Relaxed point defects in AgCuZnSnSe4 (I-4)

Each is one defect in a periodic cell, named by the atoms that it adds and removes. Nearby atoms may have rearranged, and its site needn't be the most stable one. Unless it was free, the lattice is the bulk crystal's, which may come from another functional.

One Zn vacancy (Ag6Cu6Se24Sn6Zn5, charge -2), loosely relaxed in r2SCAN:
47
Lattice="2.9158 -8.7474 -5.8012 2.9158 8.7474 -5.8012 8.7474 -2.9158 5.8012" pbc="T T T"
Ag 5.834 -0.004 -11.574
Cu 5.733 -2.825 -8.662
Cu 5.925 2.846 -8.658
Se 7.146 -4.311 -7.272
Se 10.327 -1.437 -7.305
Se 4.508 4.346 -7.271
Se 4.587 -1.291 -7.218
Se 7.052 1.286 -7.227
Ag 3.018 -2.868 -5.911
Ag 8.634 2.827 -5.9
Zn 5.843 -5.776 -5.796
Zn 11.638 -0.013 -5.794
Ag 8.686 -2.79 -5.705
Ag 2.973 2.835 -5.694
Se 7.309 -7.146 -4.358
Se 10.19 -4.494 -4.356
Se 7.128 -1.238 -4.365
Se 4.526 1.254 -4.376
Se 4.379 -4.497 -4.299
Se 13.094 -1.314 -4.307
Se 10.184 1.323 -4.32
Se 7.272 4.472 -4.315
Se 4.404 7.142 -4.315
Cu 8.718 -0.125 -2.974
Cu 2.971 0.101 -2.973
Sn 5.793 -8.673 -2.886
Cu 8.743 -5.811 -2.909
Sn 11.697 -2.981 -2.866
Sn 5.911 -2.891 -2.925
Sn 5.734 2.893 -2.917
Cu 8.727 5.822 -2.918
Se 10.075 -7.295 -1.47
Se 4.234 -1.493 -1.502
Se 10.087 -1.474 -1.477
Se 1.605 1.477 -1.473
Se 7.438 1.48 -1.527
Se 10.078 4.36 -1.481
Se 7.423 -4.399 -1.43
Ag 5.848 -0.009 -0.065
Zn 2.932 -2.928 -0.001
Zn 8.783 -2.932 0.008
Zn 8.718 2.905 -0.012
Se 10.244 -4.253 1.49
Se 7.305 -1.598 1.478
Se 10.2 1.601 1.476
Sn 8.767 -5.852 2.897
Sn 8.755 0.008 2.904

One Sn vacancy (Ag6Cu6Se24Sn5Zn6, charge -4), relaxed in r2SCAN:
47
Lattice="2.9158 -8.7474 -5.8012 2.9158 8.7474 -5.8012 8.7474 -2.9158 5.8012" pbc="T T T"
Cu 5.978 -2.998 -8.636
Cu 5.789 2.898 -8.622
Se 7.25 -4.538 -7.408
Se 4.571 -1.492 -7.317
Se 10.332 -1.461 -7.277
Se 7.144 1.433 -7.205
Se 4.489 4.419 -7.225
Zn 5.892 -5.639 -5.876
Ag 8.605 -3.007 -5.907
Ag 2.934 -2.898 -5.805
Zn 11.648 -0.012 -5.799
Zn 5.656 0.033 -5.681
Ag 2.986 2.778 -5.738
Ag 8.652 3.053 -5.7
Se 7.268 -7.172 -4.371
Se 10.243 -4.514 -4.385
Se 4.352 -4.526 -4.259
Se 7.292 -1.34 -4.325
Se 13.095 -1.347 -4.29
Se 10.194 1.305 -4.333
Se 4.407 7.174 -4.327
Se 4.5 1.417 -4.203
Se 7.152 4.423 -4.168
Cu 8.755 -5.834 -2.979
Cu 2.977 0.093 -3.01
Cu 8.674 5.77 -2.992
Sn 5.818 -8.712 -2.885
Sn 11.633 -2.974 -2.852
Sn 5.823 -2.876 -2.888
Sn 11.656 2.91 -2.905
Cu 8.644 0.085 -2.823
Se 7.336 1.605 -1.622
Se 10.082 -7.31 -1.497
Se 7.428 -4.384 -1.497
Se 4.214 -1.433 -1.487
Se 10.033 -1.443 -1.506
Se 1.594 1.484 -1.458
Se 10.054 4.341 -1.482
Ag 5.976 0.068 -0.123
Zn 8.705 2.704 -0.09
Zn 8.724 -2.893 -0.007
Ag 11.657 5.81 -0.025
Zn 3.11 -2.972 0.107
Se 10.205 -4.199 1.485
Se 7.266 -1.602 1.505
Se 10.266 1.62 1.481
Sn 8.81 0.001 2.853

One Sn vacancy (Ag6Cu6Se24Sn5Zn6, charge -3, atomic moments summing to 0.8 μB), relaxed in r2SCAN:
47
Lattice="2.9158 -8.7474 -5.8012 2.9158 8.7474 -5.8012 8.7474 -2.9158 5.8012" pbc="T T T"
Cu 5.923 -2.964 -8.663
Sn 8.726 0.031 -8.684
Cu 5.797 2.904 -8.623
Se 7.213 -4.462 -7.388
Se 4.546 -1.49 -7.31
Se 10.333 -1.46 -7.286
Se 7.153 1.446 -7.205
Se 4.491 4.412 -7.224
Zn 5.89 -5.666 -5.873
Ag 8.624 -2.985 -5.878
Ag 2.92 -2.905 -5.786
Zn 11.653 -0.008 -5.816
Zn 5.659 0.053 -5.71
Ag 3.015 2.778 -5.714
Ag 8.645 3.08 -5.685
Se 7.264 -7.174 -4.371
Se 10.234 -4.514 -4.381
Se 10.194 1.316 -4.35
Se 4.358 -4.53 -4.271
Se 7.273 -1.33 -4.333
Se 13.105 -1.335 -4.301
Se 4.412 7.16 -4.333
Se 4.512 1.4 -4.181
Se 7.129 4.408 -4.134
Cu 8.746 -5.837 -2.974
Cu 2.985 0.083 -2.998
Cu 8.674 5.764 -3.005
Sn 11.644 -2.96 -2.885
Sn 5.82 -2.89 -2.887
Cu 8.685 0.045 -2.853
Sn 11.659 2.906 -2.903
Se 7.36 1.533 -1.606
Se 10.086 -7.304 -1.504
Se 7.428 -4.387 -1.494
Se 4.216 -1.444 -1.483
Se 10.058 -1.438 -1.491
Se 1.598 1.477 -1.466
Se 10.059 4.357 -1.489
Ag 5.959 0.046 -0.093
Zn 8.698 2.755 -0.109
Zn 8.726 -2.899 -0.008
Ag 11.667 5.81 -0.014
Zn 3.117 -2.989 0.102
Se 10.254 1.608 1.45
Se 10.2 -4.202 1.492
Se 7.271 -1.605 1.502
Sn 8.804 -0.001 2.859

One interstitial Se atom (Ag6Cu6Se25Sn6Zn6, charge -2), loosely relaxed in r2SCAN:
49
Lattice="2.9158 -8.7474 -5.8012 2.9158 8.7474 -5.8012 8.7474 -2.9158 5.8012" pbc="T T T"
Cu 6.072 -2.754 -8.519
Se 4.546 -1.37 -7.274
Se 7.186 1.475 -7.313
Se 4.486 4.359 -7.321
Se 7.22 -4.406 -7.216
Se 10.37 -1.428 -7.248
Ag 3.005 -2.956 -5.866
Ag 2.934 -8.707 -5.79
Zn 5.921 -5.964 -5.789
Ag 8.707 -2.822 -5.766
Zn 5.888 0.027 -5.79
Ag 8.751 2.935 -5.765
Se 10.295 -4.47 -4.459
Se 7.451 -7.269 -4.429
Se 4.455 -4.567 -4.4
Se 13.119 -1.252 -4.364
Se 4.376 1.375 -4.424
Se 7.203 4.516 -4.352
Se 7.225 -1.321 -4.269
Se 4.448 7.242 -4.27
Se 10.12 1.308 -4.21
Cu 8.863 -5.847 -3.205
Cu 2.815 0.087 -3.185
Cu 2.962 -5.792 -2.954
Sn 11.678 -2.885 -2.953
Sn 5.941 -8.682 -2.907
Sn 5.83 2.89 -2.901
Cu 8.672 5.79 -2.86
Sn 5.766 -2.967 -2.765
Cu 8.69 -0.063 -2.817
Sn 12.109 -8.178 -2.234
Se 7.456 -4.676 -1.694
Se 3.909 -1.44 -1.686
Se 10.047 -1.568 -1.46
Se 10.112 4.415 -1.52
Se 9.775 -7.014 -1.367
Se 1.805 1.256 -1.424
Se 7.44 1.503 -1.433
Ag 5.642 -0.101 -0.389
Zn 8.609 -3.2 -0.181
Zn 8.689 -8.631 0.039
Zn 2.843 -2.875 -0.031
Ag 11.559 0.059 -0.015
Zn 8.917 2.913 0.014
Se 6.851 -2.051 1.04
Se 8.524 -0.314 1.222
Se 10.172 -4.256 1.353
Se 10.521 1.922 1.513
Sn 8.763 -5.808 2.854

One interstitial Se atom (Ag6Cu6Se25Sn6Zn6, charge -1, atomic moments summing to 0.7 μB), loosely relaxed in r2SCAN:
49
Lattice="2.9158 -8.7474 -5.8012 2.9158 8.7474 -5.8012 8.7474 -2.9158 5.8012" pbc="T T T"
Cu 6.097 -2.708 -8.542
Se 4.558 -1.383 -7.258
Se 7.184 1.475 -7.312
Se 4.471 4.354 -7.31
Se 7.219 -4.384 -7.227
Se 10.368 -1.433 -7.243
Ag 2.994 -2.945 -5.859
Ag 2.929 -8.719 -5.799
Zn 5.943 -5.925 -5.774
Ag 8.736 -2.849 -5.761
Zn 5.87 0.055 -5.785
Zn 5.788 5.83 -5.835
Zn 11.613 0.054 -5.729
Se 7.444 -7.257 -4.413
Se 4.423 -4.571 -4.399
Se 10.283 -4.493 -4.411
Se 4.364 1.366 -4.385
Se 7.265 -1.291 -4.29
Se 13.125 -1.289 -4.339
Se 7.216 4.5 -4.345
Se 4.482 7.255 -4.316
Se 10.138 1.326 -4.246
Cu 8.845 -5.86 -3.114
Cu 2.816 0.081 -3.088
Sn 5.936 -8.686 -2.898
Cu 2.938 -5.8 -2.938
Sn 5.79 -2.942 -2.918
Sn 11.685 -2.909 -2.932
Sn 5.824 2.9 -2.902
Cu 8.728 -0.029 -2.816
Cu 8.66 5.774 -2.839
Sn 12.09 -8.167 -2.376
Se 7.39 -4.573 -1.713
Se 3.99 -1.531 -1.71
Se 10.058 -1.574 -1.469
Se 7.426 1.506 -1.45
Se 10.104 4.399 -1.507
Se 9.846 -7.111 -1.362
Se 1.73 1.374 -1.418
Ag 5.622 -0.085 -0.385
Zn 8.618 -3.183 -0.165
Ag 5.838 -5.807 0.014
Ag 11.564 0.042 -0.001
Zn 8.886 2.909 0.023
Se 6.828 -2.067 1.052
Se 8.472 -0.325 1.152
Se 10.169 -4.247 1.382
Se 10.538 1.941 1.512
Sn 8.758 -5.811 2.864

One interstitial Sn atom (Ag6Cu6Se24Sn7Zn6, charge +4), loosely relaxed in r2SCAN:
49
Lattice="2.9158 -8.7474 -5.8012 2.9158 8.7474 -5.8012 8.7474 -2.9158 5.8012" pbc="T T T"
Cu 5.823 -2.88 -8.743
Sn 8.269 0.009 -8.654
Cu 5.725 2.97 -8.729
Se 7.245 -4.268 -7.348
Se 4.505 -1.505 -7.27
Se 4.478 4.451 -7.33
Se 10.132 -1.383 -7.169
Se 6.953 1.565 -7.185
Zn 5.799 -5.604 -6.021
Ag 2.993 2.87 -5.919
Zn 5.737 -0.024 -5.759
Ag 8.654 2.915 -5.766
Ag 3.031 -2.796 -5.575
Ag 8.653 -3.094 -5.53
Zn 11.631 0.013 -5.502
Se 4.287 7.114 -4.435
Se 4.417 -4.596 -4.323
Se 10.28 -4.606 -4.295
Se 13.151 -1.388 -4.324
Se 7.296 -1.275 -4.342
Se 4.365 1.359 -4.322
Se 10.135 1.395 -4.282
Se 7.287 4.568 -4.31
Se 7.097 -7.175 -4.237
Sn 8.732 -8.818 -3.06
Sn 5.872 -2.916 -2.954
Cu 3.019 -0.076 -2.962
Cu 8.768 -5.828 -2.881
Sn 11.682 -2.952 -2.884
Cu 8.703 0.026 -2.906
Sn 5.861 2.916 -2.925
Se 7.348 -4.459 -1.496
Se 4.272 -1.516 -1.494
Se 10.082 -1.439 -1.549
Se 7.424 1.469 -1.462
Se 10.036 4.438 -1.476
Se 10.204 -7.4 -1.434
Se 1.785 1.373 -1.447
Zn 8.911 -3.112 -0.316
Ag 5.789 0.025 -0.082
Zn 8.78 2.914 -0.051
Zn 2.934 -2.948 -0.031
Se 10.365 1.636 1.346
Se 10.147 -4.163 1.47
Se 7.526 -1.598 1.5
Sn 8.7 -5.763 2.904
Cu 5.784 -2.846 2.922
Sn 9.199 0.009 2.864
Ag 8.771 -2.876 5.714

One interstitial Sn atom (Ag6Cu6Se24Sn7Zn6, charge +2), loosely relaxed in r2SCAN:
49
Lattice="2.9158 -8.7474 -5.8012 2.9158 8.7474 -5.8012 8.7474 -2.9158 5.8012" pbc="T T T"
Ag 5.835 -0.022 -11.493
Cu 5.859 -2.868 -8.664
Sn 8.721 -0.067 -8.582
Se 7.189 -4.359 -7.272
Se 7.148 1.465 -7.266
Se 4.529 4.366 -7.26
Se 10.405 -1.455 -7.244
Se 4.548 -1.439 -7.228
Zn 5.801 -5.721 -5.844
Ag 8.722 -2.848 -5.836
Zn 5.858 0.024 -5.768
Ag 2.944 2.923 -5.805
Ag 8.72 2.859 -5.765
Zn 11.675 -0.015 -5.725
Zn 5.83 5.767 -5.737
Se 4.359 -4.493 -4.346
Se 10.313 -4.326 -4.345
Se 7.305 -1.306 -4.308
Se 13.169 -1.29 -4.281
Se 4.387 1.328 -4.321
Se 10.247 1.344 -4.311
Se 7.328 4.51 -4.301
Se 4.421 7.134 -4.287
Se 7.134 -7.089 -4.249
Cu 8.588 -5.409 -3
Cu 2.934 -0.003 -2.964
Cu 8.813 -0.018 -2.956
Cu 2.948 -5.793 -2.888
Sn 5.833 -2.916 -2.948
Sn 5.823 2.944 -2.938
Sn 11.757 -2.816 -2.781
Se 4.12 -1.591 -1.565
Se 7.523 1.508 -1.576
Se 10.157 4.415 -1.49
Se 10.149 -7.381 -1.426
Se 7.337 -4.291 -1.377
Se 10.07 -1.422 -1.444
Se 1.743 1.31 -1.34
Ag 5.718 -0.074 -0.414
Ag 11.646 -5.783 -0.012
Zn 8.762 -2.871 0.013
Zn 8.97 2.965 -0.013
Se 10.194 -4.211 1.461
Se 7.32 -1.585 1.538
Sn 6.954 1.494 1.452
Se 10.307 1.552 1.573
Sn 8.811 -5.833 2.903
Cu 5.845 -2.918 2.901
Sn 8.959 -0.175 3.07

One interstitial Sn atom (Ag6Cu6Se24Sn7Zn6, charge +1, atomic moments summing to 0.7 μB), loosely relaxed in r2SCAN:
49
Lattice="2.9158 -8.7474 -5.8012 2.9158 8.7474 -5.8012 8.7474 -2.9158 5.8012" pbc="T T T"
Ag 5.834 -0.024 -11.484
Cu 5.873 -2.844 -8.637
Sn 8.742 -0.036 -8.597
Se 7.178 -4.352 -7.258
Se 4.549 4.377 -7.281
Se 10.383 -1.464 -7.222
Se 4.551 -1.428 -7.219
Se 7.151 1.476 -7.247
Zn 5.807 -5.746 -5.845
Ag 8.7 -2.846 -5.807
Zn 5.86 0.03 -5.759
Ag 2.95 2.94 -5.817
Zn 11.664 -0.006 -5.729
Ag 8.724 2.889 -5.747
Zn 5.815 5.803 -5.748
Se 4.358 -4.5 -4.357
Se 7.192 -7.091 -4.282
Se 10.32 -4.327 -4.344
Se 7.293 -1.296 -4.284
Se 13.168 -1.28 -4.28
Se 4.362 1.317 -4.331
Se 10.229 1.339 -4.296
Se 7.289 4.515 -4.3
Se 4.419 7.145 -4.267
Cu 8.535 -5.403 -3.088
Cu 2.914 -0.002 -2.966
Cu 2.966 -5.806 -2.89
Sn 5.8 -2.909 -2.936
Cu 8.81 -0.014 -2.927
Sn 5.8 2.934 -2.932
Cu 8.71 5.813 -2.876
Sn 11.751 -2.808 -2.779
Se 4.129 -1.541 -1.551
Se 7.52 1.528 -1.557
Se 10.158 4.444 -1.508
Se 10.088 -7.351 -1.394
Se 7.332 -4.316 -1.422
Se 10.06 -1.426 -1.426
Se 1.764 1.281 -1.312
Ag 5.903 -0.243 -0.344
Ag 11.644 -5.794 -0.03
Zn 8.73 -2.906 -0.003
Zn 8.99 2.985 -0.031
Se 10.193 -4.216 1.45
Se 7.227 -1.714 1.483
Sn 7.022 1.479 1.514
Se 10.399 1.671 1.503
Sn 8.804 -5.828 2.9
Sn 8.982 -0.176 2.998

Se in place of one Ag atom (Ag5Cu6Se25Sn6Zn6, charge +3), loosely relaxed in r2SCAN:
48
Lattice="2.9158 -8.7474 -5.8012 2.9158 8.7474 -5.8012 8.7474 -2.9158 5.8012" pbc="T T T"
Cu 5.813 -2.911 -8.725
Cu 5.841 2.89 -8.714
Se 7.096 -4.412 -7.306
Se 4.531 -1.465 -7.277
Se 10.3 -1.491 -7.309
Se 4.511 4.34 -7.291
Se 7.103 1.439 -7.247
Ag 2.931 -2.916 -5.815
Ag 8.696 -2.948 -5.835
Ag 8.75 2.883 -5.81
Se 2.945 -8.641 -5.725
Zn 5.872 -5.784 -5.683
Zn 5.8 -0.024 -5.734
Se 7.315 -7.175 -4.318
Se 4.368 -4.487 -4.303
Se 10.18 -4.508 -4.35
Se 7.288 -1.342 -4.331
Se 13.074 -1.254 -4.324
Se 4.338 1.318 -4.294
Se 10.228 1.29 -4.314
Se 7.277 4.503 -4.314
Se 4.408 7.067 -4.304
Sn 5.834 -8.686 -2.858
Cu 8.716 -5.786 -2.915
Sn 5.855 -2.909 -2.884
Cu 2.902 -0.007 -2.876
Cu 8.723 -0.006 -2.938
Sn 5.816 2.898 -2.895
Cu 8.754 5.786 -2.908
Sn 11.612 -3 -2.847
Se 10.054 -7.244 -1.487
Se 7.419 -4.371 -1.455
Se 10.066 -1.455 -1.511
Se 4.274 -1.436 -1.462
Se 1.611 1.482 -1.469
Se 7.494 1.504 -1.513
Se 10.07 4.354 -1.493
Zn 8.67 -8.705 -0.133
Zn 2.993 -2.967 -0.097
Zn 8.753 -2.906 -0.018
Ag 5.908 0.043 -0.04
Ag 11.664 -0.041 -0.031
Zn 8.742 2.882 0.085
Se 10.231 -4.21 1.457
Se 7.278 -1.62 1.467
Se 10.224 1.536 1.48
Sn 8.832 -5.857 2.831
Sn 8.646 0.033 2.856

Se in place of one Ag atom (Ag5Cu6Se25Sn6Zn6, charge +1), loosely relaxed in r2SCAN:
48
Lattice="2.9158 -8.7474 -5.8012 2.9158 8.7474 -5.8012 8.7474 -2.9158 5.8012" pbc="T T T"
Cu 5.776 -2.968 -8.729
Se 7.174 -4.353 -7.304
Se 4.507 -1.46 -7.309
Se 10.356 -1.47 -7.35
Se 7.111 1.459 -7.27
Se 4.423 4.38 -7.27
Ag 2.925 -2.919 -5.809
Ag 8.786 -2.883 -5.821
Zn 5.799 -0.01 -5.794
Ag 8.764 2.879 -5.803
Zn 5.91 -5.747 -5.739
Se 3.426 -8.287 -5.302
Se 10.203 -4.546 -4.381
Se 7.27 -1.335 -4.351
Se 7.255 4.473 -4.351
Se 7.312 -7.167 -4.335
Se 4.379 -4.499 -4.312
Se 4.326 1.297 -4.319
Se 10.205 1.266 -4.34
Se 4.426 7.046 -4.282
Se 13.049 -1.174 -4.243
Sn 5.823 -8.698 -2.883
Cu 8.737 -5.813 -2.927
Sn 11.624 -2.975 -2.925
Sn 5.846 -2.916 -2.902
Cu 2.882 -0.043 -2.915
Cu 8.713 -0.008 -2.926
Sn 5.811 2.88 -2.916
Sn 11.588 2.922 -2.908
Cu 8.753 5.717 -2.926
Cu 2.914 -5.746 -2.832
Se 10.066 -7.275 -1.491
Se 7.419 -4.387 -1.485
Se 4.226 -1.489 -1.486
Se 10.047 -1.495 -1.526
Se 7.394 1.423 -1.495
Se 1.685 1.527 -1.486
Se 10.09 4.365 -1.459
Zn 8.692 -8.74 -0.105
Zn 2.93 -2.995 -0.087
Zn 8.748 2.898 -0.084
Zn 8.757 -2.947 -0.013
Ag 5.823 -0.048 -0.013
Ag 11.61 -0.049 -0.019
Se 10.177 -4.273 1.475
Se 7.262 -1.661 1.462
Se 10.158 1.543 1.459
Sn 8.654 -0.014 2.852

Se in place of one Cu atom (Ag6Cu5Se25Sn6Zn6, charge +1), loosely relaxed in r2SCAN:
48
Lattice="2.9158 -8.7474 -5.8012 2.9158 8.7474 -5.8012 8.7474 -2.9158 5.8012" pbc="T T T"
Cu 5.804 -2.963 -8.73
Sn 8.794 -0.151 -8.749
Se 7.121 -4.414 -7.298
Se 10.339 -1.58 -7.298
Se 4.477 -1.491 -7.315
Se 4.386 4.547 -7.213
Se 7.43 1.262 -7.095
Zn 5.866 -5.951 -5.878
Ag 8.718 -2.986 -5.795
Ag 14.462 -2.884 -5.758
Zn 11.635 -0.154 -5.789
Zn 5.736 -0.047 -5.813
Se 4.558 -4.253 -4.441
Se 7.351 -1.249 -4.385
Se 4.35 1.334 -4.361
Se 10.234 1.294 -4.354
Se 7.242 -7.188 -4.301
Se 10.124 -4.631 -4.335
Se 12.986 -1.415 -4.252
Se 7.242 4.512 -4.347
Se 4.308 7.142 -4.343
Cu 8.723 -5.93 -2.876
Sn 11.557 -3.01 -2.945
Cu 2.9 0.049 -2.913
Cu 8.773 0.037 -2.919
Sn 5.818 2.9 -2.921
Sn 5.987 -2.743 -2.829
Se 3.533 -5.333 -2.52
Se 10.018 -7.403 -1.457
Se 7.468 -4.363 -1.502
Se 10.033 -1.494 -1.513
Se 4.232 -1.412 -1.497
Se 1.528 1.416 -1.466
Se 7.416 1.45 -1.513
Se 10.028 4.369 -1.478
Ag 11.501 -5.783 -0.116
Ag 11.611 -0.033 -0.064
Zn 8.745 -2.901 0.007
Zn 2.938 -2.824 0.023
Ag 5.835 0.023 -0.001
Zn 8.715 2.886 -0.018
Ag 5.952 -5.709 0.092
Se 10.185 1.566 1.449
Se 10.197 -4.211 1.488
Se 7.272 -1.605 1.459
Sn 8.647 -5.767 2.82
Cu 5.836 -2.961 2.855
Sn 8.731 -0.02 2.882

Se in place of one Zn atom (Ag6Cu6Se25Sn6Zn5, charge +1, atomic moments summing to 0.8 μB), relaxed in r2SCAN:
48
Lattice="2.9158 -8.7474 -5.8012 2.9158 8.7474 -5.8012 8.7474 -2.9158 5.8012" pbc="T T T"
Cu 5.798 -2.944 -8.809
Se 7.181 1.552 -7.549
Se 4.544 -1.457 -7.447
Se 10.308 -1.435 -7.338
Se 4.502 4.329 -7.297
Se 7.11 -4.289 -7.237
Ag 8.716 2.814 -5.867
Zn 5.838 -5.823 -5.802
Ag 8.669 -2.758 -5.785
Zn 5.807 5.766 -5.795
Ag 3.018 2.834 -5.744
Se 6.092 0.303 -5.271
Se 7.327 -7.161 -4.414
Se 4.335 -4.463 -4.427
Se 10.14 -4.481 -4.406
Se 13.073 -1.336 -4.408
Se 7.301 4.46 -4.352
Se 4.375 7.132 -4.383
Se 10.2 1.3 -4.339
Se 7.371 -1.366 -3.978
Se 4.286 1.348 -3.977
Cu 2.847 -5.771 -3.071
Sn 5.845 -8.741 -3.017
Cu 8.747 -5.838 -2.966
Sn 11.66 -2.956 -2.983
Sn 11.632 2.875 -2.888
Cu 8.718 5.818 -2.934
Sn 5.741 -3.06 -2.806
Cu 2.751 -0.13 -2.791
Cu 8.932 0.014 -2.755
Sn 5.891 3.04 -2.747
Se 10.057 -7.282 -1.512
Se 7.449 -4.432 -1.471
Se 1.567 1.493 -1.474
Se 10.062 4.369 -1.502
Se 4.219 -1.518 -1.433
Se 10.162 -1.535 -1.414
Se 7.456 1.472 -1.448
Ag 11.69 -5.721 -0.166
Zn 8.722 -8.746 -0.058
Zn 8.745 -2.951 0.01
Ag 5.87 -0.045 -0.046
Zn 8.754 2.95 0.006
Se 10.194 1.544 1.424
Se 10.182 -4.318 1.462
Se 7.29 -1.628 1.467
Sn 8.715 -0.008 2.878
Ag 8.742 -2.929 5.771

Ag in place of one Se atom (Ag7Cu6Se23Sn6Zn6, charge +1), loosely relaxed in r2SCAN:
48
Lattice="2.9158 -8.7474 -5.8012 2.9158 8.7474 -5.8012 8.7474 -2.9158 5.8012" pbc="T T T"
Cu 5.896 -2.896 -8.719
Sn 8.642 0.146 -8.527
Se 7.166 -4.397 -7.273
Se 10.336 -1.466 -7.345
Se 4.556 -1.442 -7.299
Ag 6.88 1.768 -7.195
Se 4.5 4.368 -7.225
Zn 5.91 -5.923 -5.819
Ag 2.955 -2.956 -5.809
Ag 8.774 -2.908 -5.837
Zn 5.699 -0.14 -5.632
Se 4.443 -4.562 -4.352
Se 13.15 -1.365 -4.36
Se 7.258 4.466 -4.353
Se 7.298 -7.241 -4.327
Se 10.215 -4.503 -4.331
Se 7.31 -1.34 -4.312
Se 10.241 1.238 -4.344
Se 4.354 1.372 -4.344
Se 4.46 7.187 -4.259
Cu 2.639 -5.505 -3.182
Cu 8.753 -5.897 -2.972
Sn 5.833 -2.936 -2.887
Sn 11.656 -2.917 -2.905
Cu 2.916 -0.007 -2.934
Cu 8.758 -0.002 -2.897
Sn 5.847 2.895 -2.854
Sn 11.652 2.895 -2.92
Cu 8.748 5.799 -2.931
Se 10.089 -7.308 -1.495
Se 7.459 -4.41 -1.529
Se 4.23 -1.468 -1.502
Se 10.054 -1.493 -1.483
Se 1.607 1.443 -1.507
Se 7.455 1.449 -1.464
Se 10.087 4.37 -1.499
Zn 8.766 -8.811 -0.08
Zn 8.748 -2.953 0
Zn 2.921 -2.871 0.017
Ag 0.079 -0.063 0.007
Ag 5.855 -0.049 -0.03
Ag 11.557 0.017 -0.005
Zn 8.764 2.938 0.001
Ag 6.005 -5.716 0.14
Se 10.214 -4.282 1.458
Se 7.311 -1.623 1.466
Se 10.207 1.632 1.502
Sn 8.764 -0.01 2.879

Ag in place of one Se atom (Ag7Cu6Se23Sn6Zn6, charge -1), relaxed in r2SCAN:
48
Lattice="2.9158 -8.7474 -5.8012 2.9158 8.7474 -5.8012 8.7474 -2.9158 5.8012" pbc="T T T"
Cu 5.791 -2.891 -8.7
Se 10.328 -1.428 -7.362
Se 7.128 -4.329 -7.263
Ag 6.958 1.912 -7.29
Se 4.595 -1.346 -7.236
Se 4.451 4.329 -7.23
Zn 5.962 -5.907 -5.796
Ag 3.084 -2.971 -5.813
Ag 8.784 -2.864 -5.828
Zn 5.864 0.266 -5.753
Zn 5.793 5.829 -5.774
Ag 2.998 8.619 -5.822
Ag 8.863 2.963 -5.593
Se 7.482 -7.184 -4.451
Se 13.174 -1.386 -4.383
Se 7.238 -1.256 -4.416
Se 4.469 -4.618 -4.284
Se 10.194 -4.503 -4.332
Se 10.284 1.206 -4.32
Se 7.236 4.478 -4.306
Se 4.395 7.08 -4.298
Se 4.275 1.311 -4.18
Cu 2.589 -5.487 -3.221
Cu 8.703 -0.047 -2.97
Sn 5.739 -8.522 -2.887
Cu 8.791 -5.881 -2.927
Sn 5.886 -2.904 -2.88
Sn 11.676 -2.929 -2.895
Sn 11.639 2.883 -2.897
Cu 8.71 5.83 -2.924
Cu 2.82 -0.066 -2.847
Sn 5.779 2.91 -2.84
Se 10.1 -7.289 -1.458
Se 7.45 -4.485 -1.469
Se 4.199 -1.512 -1.469
Se 10.026 -1.492 -1.493
Se 7.463 1.454 -1.528
Se 10.041 4.352 -1.504
Se 1.577 1.473 -1.448
Zn 8.781 -8.853 -0.09
Ag 5.937 -0.138 -0.083
Zn 8.773 -3.001 -0.015
Ag 11.598 -0.084 0.048
Zn 8.722 2.906 0.004
Se 10.23 -4.334 1.468
Se 7.345 -1.671 1.483
Se 10.184 1.607 1.496
Sn 8.741 -0.011 2.908

Ag in place of one Zn atom (Ag7Cu6Se24Sn6Zn5, charge -1), relaxed in r2SCAN:
48
Lattice="2.9158 -8.7474 -5.8012 2.9158 8.7474 -5.8012 8.7474 -2.9158 5.8012" pbc="T T T"
Cu 5.815 -2.953 -8.782
Se 4.455 -1.531 -7.403
Se 7.2 1.517 -7.397
Se 7.129 -4.322 -7.263
Se 10.326 -1.437 -7.308
Se 4.528 4.374 -7.289
Zn 5.837 -5.796 -5.794
Ag 8.733 -2.871 -5.801
Ag 14.556 -2.936 -5.776
Ag 5.819 -0.015 -5.805
Zn 11.65 -0.016 -5.806
Ag 2.978 2.914 -5.787
Ag 8.729 2.873 -5.796
Se 7.325 -7.15 -4.387
Se 10.171 -4.518 -4.366
Se 4.403 -4.449 -4.342
Se 13.092 -1.32 -4.321
Se 10.214 1.305 -4.305
Se 7.272 4.478 -4.313
Se 4.401 7.146 -4.334
Se 7.366 -1.355 -4.196
Se 4.309 1.36 -4.196
Cu 2.932 -5.789 -2.972
Sn 5.84 -8.698 -2.94
Cu 8.731 -5.826 -2.921
Sn 11.645 -2.96 -2.924
Sn 5.894 -2.921 -2.869
Sn 5.78 2.928 -2.862
Sn 11.664 2.906 -2.888
Cu 8.724 5.823 -2.915
Cu 2.862 0.017 -2.837
Cu 8.822 -0.027 -2.842
Se 10.041 -7.304 -1.488
Se 4.242 -1.49 -1.476
Se 7.436 1.479 -1.496
Se 10.06 4.36 -1.478
Se 7.449 -4.408 -1.427
Se 10.127 -1.493 -1.429
Se 1.552 1.49 -1.427
Ag 11.641 -5.816 -0.039
Zn 2.935 -2.927 0.006
Zn 8.77 -2.93 0.015
Ag 5.869 -0.029 -0.048
Zn 8.721 2.911 -0.003
Se 10.173 1.559 1.437
Se 10.214 -4.243 1.512
Se 7.297 -1.616 1.483
Sn 8.733 0 2.903
